Relaxed structures: AlPt on amorphous HfSiO4

The learned potential PET-MAD made the oxide and the electrode by melting and quenching. DFT then relaxed the atoms toward forces of 0.1 eV/Å.

A periodic stack of oxide and electrode (Al39Hf19O76Pt38Si19), relaxed in r2SCAN:
191
Lattice="10.5 0 0 0 10.5 0 0 0 27.4299" pbc="T T T"
O 0.863 1.035 0.196
O 2.104 9.161 0.3
Si 9.906 1.814 0.387
O 7.276 7.41 0.371
O 5.172 9.228 0.596
O 4.52 6.623 0.732
Hf 9.299 8.299 0.832
O 6.126 4.858 1.244
Hf 5.755 0.808 1.324
Si 6.411 8.442 1.3
O 10.37 6.763 1.377
O 3.628 0.79 1.542
O 3.346 4.302 1.473
O 7.502 9.668 1.457
Si 4.585 5.316 1.719
O 9.394 2.004 1.886
O 10.176 9.727 1.998
Hf 1.73 10.23 1.966
O 5.302 2.64 2.113
Hf 7.327 3.506 2.377
O 8.894 4.774 2.402
Hf 3.419 2.578 2.503
Si 9.672 6.143 2.731
O 7.141 1.405 2.767
O 8.551 7.401 2.776
O 6.066 7.945 2.796
Hf 8.727 0.272 3.162
O 2.181 8.824 3.22
O 1.799 1.254 3.344
O 4.493 5.684 3.28
Si 7.361 7.886 3.817
O 6.782 4.17 4.068
O 0.003 6.292 4.087
O 7.781 9.349 4.266
O 3.759 2.303 4.441
O 9.547 0.95 4.759
Si 2.607 1.244 4.843
Si 3.976 6.034 4.784
Si 2.649 8.704 4.776
O 7.212 6.715 4.891
O 3.884 7.657 4.894
O 2.55 5.363 5.103
O 3.128 10.225 5.139
Si 6.656 5.231 5.284
O 10.246 4.079 5.618
O 5.127 5.428 5.753
O 1.464 8.164 5.778
Hf 0.836 5.867 5.863
O 1.646 1.734 6.004
Hf 10.29 1.391 6.473
O 7.565 4.632 6.457
Si 9.094 4.236 6.749
O 9.047 2.748 7.432
O 9.755 5.506 7.528
Al 1.504 8.581 7.624
Al 7.604 9.733 8.045
Pt 4.068 8.51 8.442
Pt 9.962 10.133 8.365
Pt 2.208 6.402 8.543
Al 4.428 0.475 8.644
Pt 6.615 7.476 8.708
Pt 2.101 0.189 8.943
Al 8.89 1.956 9.138
Al 0.176 5.318 9.06
Pt 6.582 1.068 9.435
Al 1.964 2.569 9.586
Al 4.489 6.279 9.643
Al 8.859 8.026 9.669
Al 5.21 3.038 9.875
Al 6.053 9.23 10.247
Pt 0.782 8.563 10.31
Pt 10.355 3.403 10.479
Al 7.469 5.816 10.489
Al 3.173 9.177 10.624
Al 0.336 0.681 10.729
Pt 3.312 4.317 10.693
Pt 7.411 3.384 10.834
Pt 8.53 10.135 11.015
Pt 3.655 1.441 11.132
Pt 9.811 6.268 11.136
Al 1.838 6.284 11.221
Pt 5.687 7.072 11.692
Al 6.577 1.105 11.991
Al 5.606 4.678 12.089
Pt 4.815 9.66 12.422
Al 9.022 4.361 12.533
Al 10.212 8.437 12.496
Pt 8.963 1.77 12.623
Pt 1.192 2.178 12.586
Al 7.204 8.852 12.683
Pt 2.26 8.166 12.769
Al 2.471 0.178 13.088
Al 3.497 3.079 13.097
Pt 3.388 5.551 13.45
Pt 8.273 6.751 13.507
Pt 0.587 5.899 13.67
Al 4.687 7.668 13.896
Pt 5.074 1.339 13.976
Pt 8.983 9.634 14.242
Pt 5.622 3.986 14.442
Al 7.429 2.002 14.561
Al 10.456 1.162 14.676
Pt 9.746 3.596 14.74
Al 1.802 4.253 15.14
Pt 1.355 9.508 15.08
Pt 2.4 1.808 15.155
Al 7.784 5.021 15.194
Al 2.241 7.191 15.187
Al 10.016 7.508 15.221
Al 3.905 10.108 15.275
Al 7.31 7.848 15.584
Al 4.504 5.634 15.893
Pt 6.807 10.29 16
Al 4.649 2.432 16.236
Pt 5.008 8.12 16.339
Pt 8.798 1.702 16.652
Al 9.028 9.663 16.873
Pt 6.501 4.056 17.124
Pt 0.619 3.109 17.184
Pt 8.622 6.345 17.233
Pt 0.65 0.362 17.308
Pt 3.122 4.049 17.339
Pt 2.81 6.706 17.497
Pt 0.284 8.001 17.459
Al 2.549 9.179 17.459
Pt 4.648 0.214 17.596
Al 8.898 3.95 17.688
Al 6.676 1.642 17.808
Al 0.67 5.526 17.793
Al 6.205 6.407 17.809
Al 2.657 1.61 17.857
O 6.065 6.576 19.585
O 6.956 9.214 20.289
Si 6.707 7.657 20.61
O 4.384 0.029 20.674
O 5.394 4.041 21.142
O 2.615 6.168 21.123
Hf 4.543 5.878 21.287
O 8.036 7.061 21.342
O 8.053 3.479 21.609
Si 3.277 0.458 21.723
O 0.084 6.762 21.69
O 5.427 7.697 21.65
O 1.88 10.187 21.672
O 9.624 9.237 21.846
Hf 5.987 10.063 21.792
O 6.538 1.482 21.861
Si 6.465 3.151 21.899
O 3.033 2.023 22.056
O 1.031 4.288 22.082
Si 1.365 5.862 22.091
Si 9.327 7.668 22.072
O 10.427 1.666 22.713
Hf 0.424 10.178 22.948
O 4.111 10.348 23.112
Hf 8.674 2.544 23.203
Hf 1.65 2.82 23.209
O 4.353 5.596 23.177
O 6.957 9.104 23.326
O 6.553 3.342 23.559
O 1.646 6.25 23.68
O 9.159 7.646 23.764
O 1.146 8.895 24.342
O 2.051 0.916 24.439
O 9.561 3.744 24.438
Si 7.688 8.216 24.439
Si 3.636 0.419 24.572
O 2.437 3.806 24.669
O 7.747 1.438 24.774
O 10.052 0.279 24.912
Hf 3.433 5.508 24.855
O 4.61 1.582 25.005
O 7.201 6.858 25.105
Hf 0.504 7.101 25.188
Hf 6.073 2.795 25.486
Si 8.585 0.312 25.603
O 7.944 9.323 25.644
O 4.754 7.059 25.662
O 3.402 9.766 25.695
O 4.983 4.463 25.885
Si 9.235 4.272 25.954
O 9.857 5.741 26.062
O 2.238 6.815 26.141
Hf 1.252 10.11 26.068
O 7.605 4.286 26.216
Hf 6.253 5.955 26.591
O 10.387 8.568 26.578
O 9.903 3.204 26.982
Hf 3.68 8.07 26.99
O 8.866 0.744 27.122
O 6.305 1.751 27.205

A periodic stack of oxide and electrode (Al39Hf19O76Pt38Si19), relaxed in r2SCAN:
191
Lattice="10.5 0 0 0 10.5 0 0 0 27.2306" pbc="T T T"
Hf 9.824 4.456 0.171
O 2.526 10.218 0.257
O 8.722 0.765 0.42
O 1.75 7.345 0.43
O 1.307 4.168 0.536
O 3.787 5.072 0.524
O 5.195 0.701 0.557
O 7.514 8.537 0.991
Hf 5.75 9.269 0.966
O 3.381 2.421 1.152
Si 2.767 3.985 1.168
Hf 1.184 9.181 1.184
Si 9.512 1.301 1.723
O 9.681 2.885 1.665
Hf 8.595 7.07 1.683
O 0.408 0.51 1.991
O 5.88 3.655 1.977
O 9.521 5.252 2.123
Hf 5.085 1.951 2.33
O 6.977 6.101 2.39
O 4.625 8.471 2.383
O 6.364 0.316 2.696
O 10.071 8.198 2.669
O 2.787 4.239 2.771
O 2.37 9.761 3.041
Si 6.444 4.751 3.081
O 8.786 1.111 3.172
Si 3.662 8.849 3.564
Hf 9.579 3.938 3.659
Si 7.557 0.198 3.786
O 7.6 3.907 3.84
O 8.023 9.155 3.925
Hf 1.165 0.609 4.048
O 0.99 2.692 4.01
Si 1.925 4.098 4.108
O 5.28 5.099 4.178
O 0.76 5.198 4.226
Si 9.541 8.6 4.196
O 4.965 2.145 4.308
O 2.992 7.597 4.332
O 4.47 9.776 4.627
O 10.434 9.815 4.774
O 9.415 7.32 5.143
O 7.312 0.852 5.228
O 2.986 4.187 5.312
O 2.403 0.595 5.545
Si 4.438 4.903 5.532
O 9.466 4.245 5.646
Hf 6.002 2.04 6.014
Si 2.975 7.358 5.954
Si 3.671 10.209 5.975
Hf 10.301 5.912 6.205
O 4.213 6.341 6.25
O 1.602 6.738 6.426
O 5.232 3.942 6.601
O 3.252 8.807 6.668
O 4.715 0.64 6.825
Al 4.993 3.79 8.494
Al 4.857 0.784 8.686
Pt 6.952 2.183 8.834
Al 7.779 10.268 8.799
Al 0.461 3.543 8.922
Pt 9.887 5.865 8.892
Al 7.778 4.51 9.043
Pt 5.926 8.548 9.024
Pt 2.811 4.714 9.139
Al 7.862 7.227 9.053
Pt 9.878 1.234 9.179
Pt 2.524 1.878 9.269
Al 3.94 7.048 9.445
Pt 1.56 7.522 9.452
Al 1.215 10.121 9.534
Pt 9.571 8.894 9.942
Pt 3.531 9.622 9.956
Pt 5.705 5.539 10.235
Pt 9.01 3.412 10.842
Pt 6.196 0.221 10.865
Al 0.811 1.951 11.226
Al 0.071 6.698 11.236
Al 3.794 1.383 11.328
Al 6.452 2.777 11.274
Pt 1.06 4.431 11.311
Al 8.563 0.942 11.36
Al 5.793 8.033 11.423
Al 3.651 4.543 11.458
Pt 8.099 6.222 11.493
Al 2.486 8.055 11.768
Pt 0.155 10.241 12.24
Al 8.858 8.457 12.343
Pt 4.099 9.795 12.625
Al 6.392 5.01 12.929
Pt 4.33 6.556 12.934
Al 9.622 4.681 13.024
Pt 4.723 2.969 13.068
Al 1.973 5.579 13.227
Al 6.596 10.185 13.205
Pt 2.152 1.462 13.359
Pt 8.041 2.746 13.357
Pt 0.63 7.719 13.495
Pt 6.901 7.699 13.737
Al 10.075 1.453 13.93
Al 2.004 9.642 14.162
Pt 8.812 9.761 14.52
Al 4.281 0.754 14.774
Pt 4.452 8.524 15.02
Pt 6.677 1.246 15.083
Pt 3.476 4.727 15.104
Pt 7.859 4.98 15.068
Pt 0.341 5.359 15.118
Al 1.575 3.075 15.174
Al 8.921 7.268 15.343
Al 5.578 6.291 15.386
Al 2.479 7.069 15.426
Al 5.71 3.55 15.452
Al 6.626 9.345 15.855
Pt 9.591 2.641 16.056
Pt 0.488 8.464 16.195
Pt 2.72 10.226 16.463
Al 0.067 0.336 16.596
Al 7.954 1.027 17.287
Pt 1.662 2.177 17.467
Al 3.174 4.114 17.533
Al 0.351 4.348 17.532
Al 7.235 4.814 17.514
Pt 8.606 9.155 17.479
Pt 9.225 6.25 17.61
Al 4.036 8.248 17.56
Pt 6.085 2.618 17.688
Pt 4.951 5.92 17.702
Pt 2.014 6.46 17.716
Al 4.002 1.247 17.875
Al 6.862 7.504 18.135
Pt 5.859 9.963 18.057
Al 0.192 7.988 18.611
O 0.561 8.742 20.203
O 0.348 1.032 20.373
O 10.384 3.666 20.828
Si 0.215 10.098 21.089
O 10.031 6.335 21.247
Si 0.692 2.348 21.32
O 2.297 2.614 21.307
O 5.03 2.811 21.262
O 7.898 4.638 21.256
Si 9.471 4.841 21.547
O 9.28 9.645 21.75
Si 3.725 2.228 22.01
Hf 6.151 4.229 22.095
O 3.769 0.613 22.197
Hf 0.708 7.65 22.188
O 4.887 5.685 22.324
O 2.755 7.97 22.318
O 1.22 9.823 22.345
O 0.161 1.83 22.77
O 1.506 5.936 23.085
O 9.72 4.615 23.165
Hf 3.553 6.536 23.444
Hf 3.152 9.758 23.415
O 6.966 0.066 23.502
O 3.823 2.935 23.477
Hf 8.61 9.415 23.57
O 6.672 3.967 23.941
O 7.434 7.827 23.867
Si 0.587 4.888 23.963
O 10.246 8.049 23.969
O 4.729 8.209 23.998
O 1.517 3.58 24.068
Hf 0.716 1.696 24.645
O 2.037 0.21 24.738
Si 6.135 7.886 24.832
Si 6.261 0.249 24.927
O 9.412 0.313 24.949
O 4.649 0.393 24.929
Si 3.277 3.493 24.916
O 3.414 5.143 25.005
O 2.342 7.523 25.119
O 0.248 5.401 25.456
O 5.861 6.42 25.524
O 7.129 1.405 25.727
O 6.51 9.286 25.723
Hf 6.242 4.396 25.766
O 2.322 2.476 25.854
O 4.656 3.108 25.871
Hf 0.384 7.484 25.907
O 9.811 2.505 26.012
Si 8.714 1.277 26.108
Hf 3.58 1.069 26.615
Hf 3.403 6.726 26.716
O 7.866 4.211 26.78
O 10.45 9.106 26.921
O 4.599 8.175 27.022
O 9.462 6.55 27.186

A periodic stack of oxide and electrode (Al39Hf19O76Pt38Si19), relaxed in r2SCAN:
191
Lattice="10.5 0 0 0 10.5 0 0 0 26.9387" pbc="T T T"
Hf 8.007 2.753 0.012
O 5.34 9.284 0.092
Hf 1.038 1.931 0.306
O 9.609 1.766 0.453
O 3.057 5.217 0.597
Si 1.687 8.793 0.695
Hf 9.755 6.266 0.837
O 0.776 7.561 1.131
O 7.752 9.623 1.09
O 0.917 10.185 1.315
O 3.146 8.916 1.408
O 4.999 7.048 1.53
Si 4.742 8.646 1.473
O 8.294 7.028 1.762
O 1.985 2.325 1.984
O 7.466 2.832 2.086
O 4.666 3.354 2.061
O 10.343 4.853 2.088
Hf 3.994 5.57 2.242
O 5.575 9.251 2.733
Si 3.348 2.508 2.753
Si 6.133 3.395 2.831
Hf 7.801 8.613 2.852
Si 0.3 10.185 2.917
O 6.098 5.01 3.139
O 10.072 1.106 3.225
O 4.022 1.155 3.214
O 9.7 9.054 3.168
O 2.793 6.505 3.445
Si 10.121 4.971 3.669
Hf 8.357 1.745 3.905
O 3.058 3.683 3.87
O 1.582 9.994 3.886
O 7.394 0.055 4
O 8.544 4.799 4.032
O 6.249 2.516 4.182
O 0.228 6.364 4.234
Hf 5.303 0.182 4.316
O 7.216 7.19 4.278
O 0.401 3.74 4.4
Si 7.148 5.612 4.383
Si 1.775 6.574 4.709
O 3.975 9.418 4.951
Si 1.889 3.795 5.063
Si 2.39 9.456 5.187
O 1.892 7.947 5.518
O 6.571 4.856 5.677
O 2.115 5.287 5.662
O 8.34 2.186 5.823
O 5.054 1.297 6.05
O 2.072 2.587 6.06
Hf 6.337 3.013 6.458
O 2.121 10.414 6.481
Hf 3.408 1.718 7.216
O 4.47 3.52 7.17
Al 9.015 1.796 7.508
Pt 9.477 8.968 7.644
Al 9.302 6.555 8.003
Al 1.132 10.074 7.982
Pt 7.446 10.473 8.094
Pt 1.064 7.444 8.508
Al 6.636 8.12 8.544
Pt 9.187 4.175 8.596
Al 4.664 4.616 8.589
Pt 6.926 5.663 8.551
Pt 4.896 10.073 8.582
Pt 0.602 2.173 8.763
Pt 6.952 2.461 8.999
Al 1.041 4.825 9.011
Al 3.258 8.563 9.501
Pt 2.586 0.609 9.643
Pt 3.062 6.084 9.749
Al 9.018 9.635 9.881
Pt 2.915 3.369 10.01
Al 4.79 1.791 10.312
Al 9.288 2.529 10.426
Al 6.314 10.136 10.505
Al 5.436 6.531 10.562
Al 8.066 5.337 10.694
Pt 5.763 4.05 10.985
Al 0.805 7.067 10.956
Pt 7.441 7.988 11.071
Pt 10.391 4.768 11.324
Al 1.609 9.724 11.405
Al 1.401 2.011 11.476
Pt 8.21 0.748 11.617
Al 3.519 4.819 11.999
Pt 3.168 7.64 11.992
Pt 4.155 10.471 11.969
Pt 9.881 8.905 12.124
Al 5.479 8.39 12.683
Al 7.376 3.322 12.811
Pt 6.859 5.83 12.835
Al 9.346 6.542 12.927
Al 6.186 0.869 12.953
Pt 9.871 2.575 12.993
Pt 1.425 5.747 13.373
Pt 1.47 0.496 13.522
Al 1.225 8.265 13.682
Al 9.456 0.34 13.82
Pt 7.629 9.107 13.771
Al 3.724 1.384 14.199
Al 3.656 6.5 14.254
Al 1.135 3.462 14.403
Pt 3.619 3.927 14.358
Pt 3.547 9.207 14.373
Pt 6.074 2.265 15.04
Al 6.043 4.831 15.005
Pt 5.741 7.513 15.061
Al 8.639 2.752 15.156
Pt 8.197 6.388 15.182
Al 5.863 10.028 15.299
Al 0.047 5.967 15.485
Pt 10.364 9.3 15.621
Pt 1.99 7.433 15.948
Pt 8.123 0.376 15.974
Pt 2.122 1.968 16.153
Al 2.067 9.995 16.296
Al 8.316 8.396 16.524
Pt 4.17 5.766 16.648
Pt 0.198 3.8 16.716
Pt 4.286 0.479 16.841
Al 10.41 1.099 16.821
Al 4.13 3.176 16.846
Al 4.132 8.359 16.917
Al 8.602 4.979 17.192
Pt 6.308 4.18 17.438
Al 1.882 5.41 17.456
Al 6.362 6.682 17.546
Pt 8.491 2.527 17.618
Pt 6.321 9.213 17.636
Al 6.335 1.451 17.734
O 1.622 5.838 19.108
Si 0.918 6.321 20.425
O 0.258 7.784 20.386
O 6.203 9.486 20.841
O 3.496 10.489 20.846
O 10.35 5.143 20.93
O 8.869 9.407 21.096
O 0.89 10.174 21.262
O 1.796 2.208 21.355
O 7.653 7.069 21.414
O 4.26 7.886 21.385
Si 4.641 9.443 21.405
Si 7.489 8.689 21.501
Si 10.38 8.928 21.486
Si 2.159 0.633 21.559
O 6.924 4.183 21.689
O 1.956 6.185 21.686
Hf 8.455 5.267 21.893
Hf 1.455 4.075 22.198
O 3.505 4.46 22.238
O 9.586 3.519 22.815
Hf 5.292 3.879 22.843
Hf 3.668 6.662 22.833
O 8.023 1.137 22.866
O 10.37 8.256 22.974
O 4.771 9.936 22.96
O 5.584 2.018 23.062
O 7.209 8.898 23.136
O 2.403 0.52 23.231
O 5.478 5.859 23.417
O 2.511 8.318 23.436
Si 9.095 2.099 23.492
O 0.481 5.411 23.609
O 10.433 1.232 23.71
Hf 6.405 0.393 23.76
O 8.181 5.728 23.876
O 1.854 3.049 23.967
Si 1.452 1.478 24.162
Hf 6.721 7.274 24.233
Hf 0.97 7.286 24.347
O 2.687 6.035 24.615
O 4.856 8.02 24.588
Hf 3.535 9.495 24.689
O 8.592 2.77 24.932
O 4.525 3.645 24.869
Hf 9.638 4.668 24.922
O 4.584 0.78 25.154
O 7.201 0.025 25.566
O 1.616 0.869 25.634
Si 4.657 2.272 25.829
Hf 2.705 4.386 25.791
O 10.216 6.507 25.761
O 7.34 7.911 25.966
O 1.952 8.708 25.991
O 0.79 3.744 26.212
O 6.063 2.435 26.594
O 3.284 2.554 26.66
Si 6.97 9.356 26.665
O 8.62 4.645 26.765

A periodic stack of oxide and electrode (Al39Hf19O76Pt38Si19), relaxed in r2SCAN:
191
Lattice="10.5 0 0 0 10.5 0 0 0 26.6181" pbc="T T T"
Hf 3.693 5.217 0.043
Si 6.157 7.241 0.052
O 9.006 2.353 0.208
Hf 4.79 1.823 0.5
Si 10.473 1.788 0.531
O 10.321 0.108 0.624
O 9.889 6.731 0.623
O 3.013 10.125 0.588
O 6.419 2.908 0.731
O 1.687 4.723 1.107
Si 7.934 3.117 1.167
O 8.365 4.639 1.303
Hf 0.987 6.554 1.563
O 6.497 7.464 1.647
O 5.918 0.466 1.708
O 9.008 8.789 1.697
O 3.447 2.044 1.919
O 0.503 2.309 1.988
O 1.199 8.771 1.985
Si 10.275 9.707 2.049
O 3.913 5.183 2.113
Hf 8.342 6.464 2.142
Si 2.777 9.48 2.063
O 3.867 8.33 2.304
Hf 2.405 3.489 2.521
O 8.092 2.104 2.587
Si 6.674 1.198 2.915
O 10.134 6.288 3.174
O 10.206 0.13 3.317
O 2.623 10.398 3.4
O 7.388 5.335 3.528
Hf 5.554 8.276 3.453
O 5.766 2.272 3.666
Si 3.762 5.568 3.713
O 2.141 6.008 3.795
O 7.625 7.864 3.918
O 7.115 10.492 3.946
Hf 10.035 2.06 3.951
O 1.029 3.578 4.043
O 4.819 6.637 4.248
O 3.745 4.04 4.303
O 4.668 9.532 4.722
O 9.221 3.937 4.801
Hf 0.397 5.298 4.801
Si 3.304 10.378 4.904
Si 7.856 4.887 4.97
Si 8.49 7.897 5.281
O 9.974 8.495 5.341
O 3.542 1.425 5.436
O 0.836 1.498 5.367
Si 7.448 0.195 5.55
Hf 5.292 2.762 5.499
O 8.961 0.808 5.565
O 8.655 6.254 5.662
O 6.709 4.163 5.816
O 2.263 9.707 6.013
O 6.385 1.193 6.2
O 7.569 9.094 6.181
Hf 0.174 10.212 6.267
Hf 2.121 2.659 6.509
O 1.113 4.54 6.575
O 4.014 3.538 6.992
Al 2.633 9.751 7.986
Al 7.509 8.734 8.214
Al 4.502 4.691 8.303
Al 0.747 5.083 8.279
Pt 1.197 1.259 8.483
Pt 6.104 6.624 8.543
Pt 9.93 9.475 8.736
Pt 9.027 6.663 8.802
Pt 1.247 7.495 8.809
Pt 5.018 9.462 8.784
Al 3.731 7.373 8.879
Al 7.423 4.691 9.338
Al 5.446 1.279 9.696
Al 2.846 2.57 9.729
Pt 9.7 3.828 9.683
Pt 2.643 5.249 9.877
Al 9.594 1.222 10.073
Pt 7.479 10.283 10.169
Pt 4.924 3.691 10.521
Pt 7.419 2.625 10.751
Al 8.315 7.925 10.778
Al 0.153 5.831 10.89
Al 5.401 6.237 10.885
Al 3.763 9.925 10.873
Al 0.977 8.665 10.965
Pt 1.388 0.536 11.162
Pt 3.327 7.484 11.431
Pt 1.347 3.179 11.545
Pt 5.268 0.974 12.18
Al 9.466 3.226 12.244
Al 6.811 4.404 12.382
Al 3.156 4.656 12.37
Al 6.652 9.465 12.38
Pt 8.606 0.872 12.507
Pt 9.96 7.567 12.564
Pt 6.918 6.953 12.806
Al 2.88 1.723 12.975
Pt 2.725 9.554 13.166
Al 0.211 10.238 13.257
Pt 0.547 4.983 13.43
Al 1.816 7.167 13.475
Pt 4.882 3.204 13.634
Al 4.535 7.311 13.592
Al 8.826 5.911 14.115
Pt 8.437 9.179 14.128
Al 6.741 1.402 14.361
Pt 8.237 3.554 14.398
Pt 5.202 9.496 14.552
Pt 3.312 5.401 14.772
Al 5.944 5.102 14.878
Pt 1.716 1.148 15.124
Pt 9.437 1.103 15.136
Al 0.366 3.246 15.223
Pt 0.673 8.636 15.2
Al 6.866 7.788 15.344
Al 3.476 2.897 15.632
Al 0.798 6.042 15.743
Al 3.005 9.615 15.694
Pt 9.143 7.05 16.301
Pt 6.759 0.007 16.524
Pt 6.507 2.987 16.503
Al 9.007 9.521 16.585
Al 8.679 4.564 16.827
Pt 2.727 7.35 16.798
Pt 6.586 6.056 17.031
Al 5.057 8.486 17.142
Al 4.289 5.433 17.207
Pt 1.982 4.559 17.303
Al 8.347 1.634 17.489
Al 2.213 1.54 17.641
Pt 10.377 2.92 17.72
Al 0.733 8.34 17.834
Pt 0.037 0.22 18.007
Pt 4.178 2.976 17.964
Pt 3.115 9.766 18.123
Al 5.175 0.717 18.23
Al 1.023 4.094 19.537
O 10.429 7.909 19.56
Si 9.794 9.594 19.807
O 8.165 9.439 20.008
O 6.222 0.814 20.111
O 4.506 2.791 20.407
O 0.533 5.434 20.789
Si 6.96 10.002 20.902
O 1.516 3.13 20.988
Si 0.256 7.066 20.972
Si 5.838 2.152 21.066
O 5.796 8.883 21.101
O 10.369 9.985 21.272
O 7.099 3.096 21.375
O 1.485 7.78 21.708
Hf 3.141 2.199 21.839
O 2.652 0.319 21.866
O 9.422 7.185 21.862
O 7.38 0.055 22.35
O 3.073 4.69 22.363
O 4.432 7.014 22.372
O 5.155 1.687 22.506
Si 5.5 8.217 22.559
Hf 1.287 9.629 22.552
Hf 1.048 4.372 22.66
Si 4.175 5.593 23.1
Hf 7.205 3.823 23.235
O 6.862 7.625 23.169
O 5.52 4.793 23.39
O 2.213 2.679 23.621
O 10.326 3.038 23.562
Hf 8.652 7.054 23.639
O 4.962 9.365 23.61
O 8.582 5.121 23.672
O 0.736 0.437 23.999
Hf 6.431 0.563 24.045
O 0.973 5.988 23.959
Si 0.852 2.003 24.294
O 2.292 8.469 24.309
O 7.123 2.34 24.427
O 3.479 6.029 24.572
O 9.848 8.349 24.628
Si 2.038 6.904 24.744
O 4.763 0.722 25.385
Hf 3.793 9.478 25.406
O 7.621 10.2 25.388
O 0.938 2.161 25.922
O 7.591 7.448 25.922
O 3.886 3.408 26.219
O 5.029 8.293 26.2
Hf 8.882 9.004 26.167
O 2.139 6.891 26.388
O 5.562 5.78 26.461

A periodic stack of oxide and electrode (Al39Hf19O76Pt38Si19), relaxed in r2SCAN:
191
Lattice="10.5 0 0 0 10.5 0 0 0 27.8003" pbc="T T T"
O 4.069 0.661 0.107
Hf 8.337 6.312 0.156
O 4.498 8.435 0.404
O 1.425 9.794 0.366
O 9.94 2.56 0.753
O 6.953 5.019 1.232
Si 5.809 3.84 1.257
O 4.316 4.574 1.312
O 9.273 10.325 1.397
Hf 0.854 6.618 1.558
O 2.963 6.546 1.796
O 9.694 5.616 1.949
O 7.844 7.507 1.937
Si 4.648 8.977 1.986
Si 1.666 9.763 1.956
O 5.953 9.901 2.142
O 1.69 4.411 2.344
Hf 9.847 1.617 2.394
Si 3.187 5.043 2.425
O 3.216 9.625 2.381
O 0.725 8.498 2.451
Hf 7.85 9.451 2.53
O 6.003 2.975 2.604
O 1.132 0.605 2.747
O 4.897 7.703 2.937
O 7.988 1.216 3.168
Hf 7.894 5.8 3.28
O 8.269 3.759 3.578
Si 7.142 2.544 3.699
O 1.162 6.458 3.683
O 3.84 4.955 3.894
O 0.204 2.515 4.036
Hf 0.307 4.626 3.979
O 8.851 8.949 4.116
Hf 0.001 7.926 4.53
O 9.4 6.077 4.578
O 6.563 6.166 4.61
Hf 4.897 7.152 4.805
Hf 1.58 1.152 4.885
O 1.463 9.584 4.864
O 6.439 2.253 5.1
O 3.347 1.51 5.357
O 1.673 4.322 5.364
Si 3.204 4.842 5.486
O 4.98 8.913 5.609
O 3.403 6.39 5.87
O 4.178 3.892 6.306
Hf 5.08 2.166 6.543
O 0.286 8.171 6.49
Si 1.343 9.38 6.534
O 0.895 0.465 6.804
O 2.773 9.09 7.146
Si 4.402 9.196 7.107
O 4.827 0.229 7.508
O 4.954 8.076 8.079
Al 0.559 0.953 8.636
Pt 9.259 2.661 8.65
Pt 6.481 2.684 8.844
Al 5.026 0.729 9.323
Al 8.004 4.862 9.31
Al 1.069 3.613 9.374
Al 8.091 0.526 9.505
Pt 3.427 2.733 9.705
Al 5.148 4.599 9.716
Pt 2.777 5.55 9.692
Al 4.77 7.503 9.71
Al 1.216 7.708 9.763
Pt 10.319 5.667 9.892
Pt 2.51 0.069 10.091
Al 8.812 7.703 10.131
Pt 10.236 9.678 10.147
Pt 6.58 9.252 10.72
Pt 6.753 6.532 10.772
Al 8.866 2.73 11.025
Pt 3.07 7.999 11.387
Pt 6.833 3.94 11.63
Pt 6.469 1.268 11.741
Al 2.046 1.984 11.685
Al 4.394 10.171 11.692
Pt 0.351 3.881 12.035
Al 8.919 5.505 12.046
Pt 4.457 5.623 11.988
Al 2.011 5.777 12.018
Al 4.509 3.114 12.123
Pt 10.277 1.106 12.191
Pt 0.167 7.426 12.23
Al 1.412 9.626 12.25
Al 8.497 9.888 12.218
Al 5.515 7.87 12.818
Pt 8.055 7.618 13.219
Pt 3.617 1.385 13.594
Al 6.672 5.455 13.562
Pt 2.554 3.956 13.79
Al 7.28 2.64 13.903
Pt 3.707 9.21 13.954
Al 5.864 0.288 14.067
Al 10.25 2.605 14.101
Al 0.49 5.471 14.19
Pt 8.66 0.636 14.422
Pt 1.173 0.131 14.512
Al 10.13 8.516 14.466
Pt 4.547 5.818 14.719
Pt 8.626 4.473 14.977
Pt 2.164 7.308 15.238
Pt 7.017 9.142 15.447
Al 7.905 6.845 15.641
Al 2.846 2.184 15.799
Al 4.795 7.936 15.797
Pt 6.158 1.889 16.13
Pt 0.653 3.552 16.167
Al 6.101 4.52 16.189
Al 2.747 5.028 16.229
Pt 10.286 6.451 16.348
Al 2.667 9.694 16.258
Al 10.452 1.125 16.441
Pt 0.174 9.174 16.867
Al 8.297 2.837 17.138
Pt 8.23 0.283 17.206
Al 5.766 10.152 17.398
Pt 4.304 3.417 17.508
Pt 8.13 5.257 17.727
Pt 6.455 7.425 17.693
Al 1.745 7.429 17.756
Pt 3.45 0.783 17.941
Al 8.816 8.104 17.995
Pt 4.001 8.509 18.109
Al 10.373 4.57 18.406
Al 1.982 2.759 18.465
Pt 2.341 5.24 18.636
Al 4.752 5.918 18.664
Pt 10.196 1.936 18.778
Al 1.229 10.355 18.766
O 9.104 7.831 19.779
Hf 7.469 6.218 20.204
O 5.453 5.728 20.401
O 0.561 9.708 20.431
Si 10.004 8.545 20.932
O 8.23 4.688 21.136
Hf 0.191 1.047 21.614
O 1.943 1.862 21.606
O 0.226 7.426 21.814
Hf 4.216 5.379 21.942
O 7.459 7.353 21.854
O 9.045 9.432 21.946
O 9.484 2.485 22.061
O 4.002 3.483 22.143
O 2.418 6.069 22.126
Si 9.14 4.047 22.287
O 0.054 4.843 22.384
Si 3.16 2.178 22.608
Si 0.891 6.196 22.615
O 6.494 9.714 22.615
O 4.152 0.916 22.743
Si 7.723 8.697 22.666
O 0.561 0.318 23.487
O 6.904 1.935 23.631
O 5.155 5.973 23.582
O 8.335 4.19 23.705
Hf 5.67 0.481 23.829
O 2.551 2.438 24.098
O 0.855 6.516 24.215
O 8.008 8.426 24.264
Si 7.373 3.186 24.534
O 3.373 4.76 24.911
Si 0.981 0.052 24.991
O 6.016 3.945 25.03
Si 4.968 5.173 24.972
Si 2.543 3.437 25.35
O 2.561 10.433 25.33
O 5.735 9.205 25.429
O 0.388 9.069 25.559
O 5.056 1.123 25.724
O 1.027 3.745 25.734
Si 7.281 8.64 25.702
O 8.216 2.641 25.8
Hf 0.99 7.187 25.99
O 0.143 0.945 26.145
O 2.904 7.873 26.229
O 5.056 5.897 26.424
Hf 3.991 9.754 26.498
Hf 9.9 3.13 26.644
O 7.351 7.283 26.586
O 8.143 9.705 26.583
O 3.321 2.89 26.673
O 9.329 5.006 26.946
Si 4.577 1.944 27.05
Hf 9.98 9.84 27.316
O 1.728 6.031 27.517
Hf 3.701 6.621 27.61
O 10.102 7.625 27.692
O 5.721 2.841 27.792
